Relaxed surfaces of Fe2CoAl4 (I4/mmm)

Miller indices refer to the conventional cell with roughly a = 5.7 Å, c = 5.7 Å. A slab's termination, or an adsorbate's site, needn't be the most stable one. Unless it was free, the lattice is the bulk crystal's, which may come from another functional.

A (110) slab (12 Al, 3 Co and 6 Fe atoms), relaxed in RPBE with the first 10 atoms held:
21
Lattice="4.9635 0 0 -1.6249 4.69 0 0 0 24.249" pbc="T T F"
Al 2.482 0 5.788
Al -0.812 2.345 5.788
Co 0 0 5.945
Fe 3.311 1.177 7.827
Fe 0.028 3.513 7.827
Al 0.84 1.179 7.868
Al 2.499 3.511 7.868
Al 2.482 0 9.864
Al -0.812 2.345 9.864
Co 1.669 2.345 9.864
Al 0.833 1.17 11.897
Fe 3.313 1.175 11.882
Fe 0.025 3.515 11.882
Al 2.506 3.52 11.897
Co 0 0 13.906
Al 2.482 0 13.916
Al -0.812 2.345 13.916
Fe 3.411 1.105 15.9
Fe -0.072 3.585 15.9
Al 0.891 1.252 15.987
Al 2.447 3.438 15.987

A (110) slab with H added as an adsorbate (36 Al, 9 Co, 18 Fe and 1 H atoms), relaxed in RPBE with the first 30 atoms held:
64
Lattice="-6.5884 4.69 0 -1.7136 -9.3799 0 0 0 24.249" pbc="T T F"
Al -2.526 -7.035 5.788
Al -5.82 -4.69 5.788
Al -0.857 -4.69 5.788
Al -4.151 -2.345 5.788
Al -2.482 0 5.788
Al -5.776 2.345 5.788
Co -3.339 -4.69 5.945
Co -4.963 0 5.945
Co 0 0 5.945
Fe -1.686 -5.866 7.827
Fe -4.991 -3.513 7.827
Fe -3.311 -1.177 7.827
Fe -6.616 1.177 7.827
Fe -1.653 1.177 7.827
Fe -4.936 3.513 7.827
Al -4.178 -5.869 7.868
Al -7.463 -3.511 7.868
Al -2.499 -3.511 7.868
Al -5.803 -1.179 7.868
Al -0.84 -1.179 7.868
Al -4.124 1.179 7.868
Al -2.526 -7.035 9.864
Al -5.82 -4.69 9.864
Al -0.857 -4.69 9.864
Co -6.633 -2.345 9.864
Al -4.151 -2.345 9.864
Co -1.669 -2.345 9.864
Al -2.482 0 9.864
Al -5.776 2.345 9.864
Co -3.294 2.345 9.864
Al -4.17 -5.86 11.895
Fe -1.686 -5.864 11.881
Al -7.471 -3.52 11.894
Fe -4.988 -3.512 11.882
Al -2.507 -3.522 11.894
Al -5.795 -1.168 11.897
Fe -3.31 -1.174 11.883
Al -0.832 -1.168 11.894
Fe -6.617 1.175 11.883
Al -4.133 1.168 11.897
Fe -1.653 1.175 11.881
Fe -4.939 3.513 11.882
Al -2.526 -7.035 13.914
Co -8.3 -4.69 13.903
Al -5.821 -4.689 13.908
Co -3.342 -4.69 13.903
Al -0.862 -4.705 13.917
Al -4.147 -2.339 13.915
Co -4.964 0.001 13.907
Al -2.479 0.017 13.918
Al -5.781 2.34 13.915
Fe -3.258 -8.253 15.941
Fe -1.796 -5.815 15.942
Fe -4.878 -3.579 15.89
Fe -3.402 -1.088 15.893
Fe -6.527 1.088 15.892
Fe -5.049 3.58 15.89
Al -4.26 -5.938 15.95
Al -7.382 -3.44 15.95
Al -2.442 -3.435 15.986
Al -5.85 -1.253 16.005
Al -0.897 -1.253 15.985
Al -4.078 1.254 16.005
H -2.59 -6.996 16.888

A (110) slab with H added as an adsorbate (36 Al, 9 Co, 18 Fe and 1 H atoms), relaxed in RPBE with the first 33 atoms held:
64
Lattice="-6.5884 4.69 0 -1.7136 -9.3799 0 0 0 24.249" pbc="T T F"
Al -4.23 -5.942 5.769
Al -7.411 -3.438 5.769
Al -2.447 -3.438 5.769
Al -5.855 -1.252 5.769
Al -0.891 -1.252 5.769
Al -4.072 1.252 5.769
Fe -1.785 -5.796 5.851
Fe -4.892 -3.584 5.851
Fe -3.41 -1.106 5.851
Fe -6.517 1.106 5.851
Fe -1.554 1.106 5.851
Fe -5.035 3.584 5.851
Al -2.526 -7.035 7.835
Al -5.82 -4.69 7.835
Al -0.857 -4.69 7.835
Al -4.151 -2.345 7.835
Al -2.482 0 7.835
Al -5.776 2.345 7.835
Co -3.339 -4.69 7.851
Co -4.963 0 7.851
Co 0 0 7.851
Al -4.173 -5.862 9.864
Fe -1.691 -5.862 9.864
Al -7.467 -3.517 9.864
Fe -4.986 -3.517 9.864
Al -2.504 -3.517 9.864
Al -5.798 -1.172 9.864
Fe -3.316 -1.172 9.864
Al -0.835 -1.172 9.864
Fe -6.611 1.172 9.864
Al -4.129 1.172 9.864
Fe -1.647 1.172 9.864
Fe -4.941 3.517 9.864
Al -2.527 -7.036 11.893
Al -5.817 -4.689 11.894
Al -0.869 -4.695 11.889
Al -4.152 -2.355 11.892
Co -6.632 -2.343 11.871
Co -1.667 -2.34 11.886
Al -2.472 0 11.894
Co -3.296 2.343 11.878
Al -5.779 2.358 11.895
Al -4.171 -5.868 13.871
Fe -1.683 -5.873 13.929
Al -7.469 -3.522 13.861
Fe -4.997 -3.515 13.93
Al -2.498 -3.51 13.878
Al -5.811 -1.194 13.897
Fe -3.318 -1.179 13.911
Al -0.829 -1.173 13.918
Fe -6.619 1.164 13.902
Al -4.127 1.171 13.877
Fe -1.657 1.17 13.928
Fe -4.923 3.504 13.933
Co -3.363 -4.683 15.792
Co -4.962 0.007 15.806
Co -8.257 -4.579 15.869
Al -2.455 -0.025 15.942
Al -5.825 2.354 15.917
Al -2.544 -7.012 15.98
Al -5.842 -4.653 15.985
Al -0.879 -4.661 15.954
Al -4.128 -2.339 15.961
H -7.306 -3.969 16.995

A (110) slab with CH3 added as an adsorbate (36 Al, 1 C, 9 Co, 18 Fe and 3 H atoms), relaxed in RPBE with the first 30 atoms held:
67
Lattice="-6.5884 4.69 0 -1.7136 -9.3799 0 0 0 24.249" pbc="T T F"
Al -2.526 -7.035 5.788
Al -5.82 -4.69 5.788
Al -0.857 -4.69 5.788
Al -4.151 -2.345 5.788
Al -2.482 0 5.788
Al -5.776 2.345 5.788
Co -3.339 -4.69 5.945
Co -4.963 0 5.945
Co 0 0 5.945
Fe -1.686 -5.866 7.827
Fe -4.991 -3.513 7.827
Fe -3.311 -1.177 7.827
Fe -6.616 1.177 7.827
Fe -1.653 1.177 7.827
Fe -4.936 3.513 7.827
Al -4.178 -5.869 7.868
Al -7.463 -3.511 7.868
Al -2.499 -3.511 7.868
Al -5.803 -1.179 7.868
Al -0.84 -1.179 7.868
Al -4.124 1.179 7.868
Al -2.526 -7.035 9.864
Al -5.82 -4.69 9.864
Al -0.857 -4.69 9.864
Co -6.633 -2.345 9.864
Al -4.151 -2.345 9.864
Co -1.669 -2.345 9.864
Al -2.482 0 9.864
Al -5.776 2.345 9.864
Co -3.294 2.345 9.864
Fe -3.364 -8.201 11.889
Al -4.17 -5.86 11.893
Fe -1.688 -5.868 11.89
Al -7.468 -3.518 11.894
Fe -4.983 -3.513 11.881
Al -2.504 -3.522 11.892
Al -5.794 -1.166 11.893
Fe -3.309 -1.172 11.886
Al -0.836 -1.167 11.884
Fe -6.617 1.174 11.884
Al -4.13 1.17 11.897
Fe -4.942 3.512 11.875
Al -2.522 -7.029 13.936
Al -5.818 -4.704 13.89
Co -3.337 -4.69 13.909
Al -0.862 -4.702 13.928
Al -4.145 -2.331 13.907
Co -4.965 0.004 13.904
Al -2.483 0.024 13.936
Co -0.012 0 13.887
Al -5.781 2.34 13.908
Al -7.342 -3.448 15.839
Al -4.269 -5.927 15.935
Fe -4.871 -3.565 15.867
Fe -3.419 -1.112 15.9
Fe -6.519 1.102 15.893
Fe -5.043 3.566 15.877
Fe -3.22 -8.22 15.989
Fe -1.813 -5.833 16.013
Al -2.43 -3.437 15.974
Al -5.856 -1.238 16.004
Al -0.899 -1.235 15.971
Al -4.06 1.25 15.984
C -2.929 -6.785 17.565
H -2.956 -7.893 17.841
H -1.948 -6.409 17.967
H -3.712 -6.312 18.184

A (110) slab (36 Al, 9 Co and 18 Fe atoms), relaxed in RPBE with the first 30 atoms held:
63
Lattice="-6.5884 4.69 0 -1.7136 -9.3799 0 0 0 24.249" pbc="T T F"
Al -2.526 -7.035 5.788
Al -5.82 -4.69 5.788
Al -0.857 -4.69 5.788
Al -4.151 -2.345 5.788
Al -2.482 0 5.788
Al -5.776 2.345 5.788
Co -3.339 -4.69 5.945
Co -4.963 0 5.945
Co 0 0 5.945
Fe -1.686 -5.866 7.827
Fe -4.991 -3.513 7.827
Fe -3.311 -1.177 7.827
Fe -6.616 1.177 7.827
Fe -1.653 1.177 7.827
Fe -4.936 3.513 7.827
Al -4.178 -5.869 7.868
Al -7.463 -3.511 7.868
Al -2.499 -3.511 7.868
Al -5.803 -1.179 7.868
Al -0.84 -1.179 7.868
Al -4.124 1.179 7.868
Al -2.526 -7.035 9.864
Al -5.82 -4.69 9.864
Al -0.857 -4.69 9.864
Co -6.633 -2.345 9.864
Al -4.151 -2.345 9.864
Co -1.669 -2.345 9.864
Al -2.482 0 9.864
Al -5.776 2.345 9.864
Co -3.294 2.345 9.864
Al -4.172 -5.862 11.9
Fe -1.688 -5.865 11.882
Al -7.471 -3.521 11.895
Fe -4.991 -3.517 11.882
Al -2.508 -3.522 11.894
Al -5.796 -1.17 11.897
Fe -3.312 -1.176 11.882
Al -0.833 -1.171 11.899
Fe -6.616 1.174 11.882
Al -4.133 1.168 11.895
Fe -1.652 1.174 11.882
Fe -4.938 3.516 11.882
Al -2.523 -7.037 13.913
Al -5.824 -4.688 13.917
Co -3.341 -4.691 13.902
Al -0.861 -4.687 13.917
Al -4.148 -2.346 13.912
Co -4.966 -0.001 13.904
Al -2.486 0.005 13.917
Co -0.002 -0.002 13.9
Al -5.77 2.344 13.912
Fe -3.259 -8.271 15.896
Fe -1.796 -5.801 15.896
Fe -4.884 -3.578 15.897
Fe -3.421 -1.113 15.897
Fe -6.51 1.112 15.896
Fe -5.044 3.577 15.898
Al -4.24 -5.941 15.986
Al -7.405 -3.442 15.991
Al -2.442 -3.442 15.989
Al -5.867 -1.253 15.981
Al -0.901 -1.251 15.982
Al -4.064 1.249 15.986
